Relaxed structures: TiAu9

In TiAu9, a fraction x of the Au atoms was replaced by Cu. Every composition used one cell of 10 atoms with 9 of these sites, and the atoms and the lattice relaxed.

TiAu9 (C2/m), relaxed in PBEsol (VASP):
{"group": "C2/m", "cell": {"a": 9.076, "b": 4.023, "c": 9.203, "beta": 91.32}, "sites": [["Au", "2d", 0, 0.5, 0.5], ["Au", "4i", 0.0919, 0.5, 0.8047], ["Au", "4i", 0.102, 0, 0.2944], ["Au", "4i", 0.2001, 0, 0.6004], ["Au", "4i", 0.2014, 0.5, 0.0942], ["Ti", "2a", 0, 0, 0]]}

TiCuAu8 (C2/m), relaxed in PBEsol (VASP):
{"group": "C2/m", "cell": {"a": 9.013, "b": 3.979, "c": 9.081, "beta": 90.89}, "sites": [["Au", "4i", 0.0942, 0.5, 0.7987], ["Au", "4i", 0.0973, 0, 0.303], ["Au", "4i", 0.1991, 0, 0.5961], ["Au", "4i", 0.1998, 0.5, 0.096], ["Cu", "2d", 0, 0.5, 0.5], ["Ti", "2a", 0, 0, 0]]}

TiCu5Au4 (C2/m), relaxed in PBEsol (VASP):
{"group": "C2/m", "cell": {"a": 8.324, "b": 3.866, "c": 8.757, "beta": 93.6}, "sites": [["Au", "4i", 0.0913, 0.5, 0.8066], ["Au", "4i", 0.1979, 0, 0.6003], ["Cu", "2d", 0, 0.5, 0.5], ["Cu", "4i", 0.105, 0, 0.2976], ["Cu", "4i", 0.2044, 0.5, 0.0969], ["Ti", "2a", 0, 0, 0]]}

TiCu7Au2 (C2/m), relaxed in PBEsol (VASP):
{"group": "C2/m", "cell": {"a": 8.324, "b": 3.707, "c": 8.426, "beta": 91.24}, "sites": [["Au", "4i", 0.0956, 0, 0.3031], ["Cu", "2d", 0, 0.5, 0.5], ["Cu", "4i", 0.1061, 0.5, 0.8033], ["Cu", "4i", 0.2016, 0.5, 0.0958], ["Cu", "4i", 0.2034, 0, 0.6014], ["Ti", "2a", 0, 0, 0]]}

TiCu9 (C2/m), relaxed in PBEsol (VASP):
{"group": "C2/m", "cell": {"a": 8.072, "b": 3.591, "c": 8.146, "beta": 90.64}, "sites": [["Cu", "2d", 0, 0.5, 0.5], ["Cu", "4i", 0.0982, 0, 0.3066], ["Cu", "4i", 0.1021, 0.5, 0.793], ["Cu", "4i", 0.1998, 0.5, 0.1032], ["Cu", "4i", 0.2026, 0, 0.5994], ["Ti", "2a", 0, 0, 0]]}
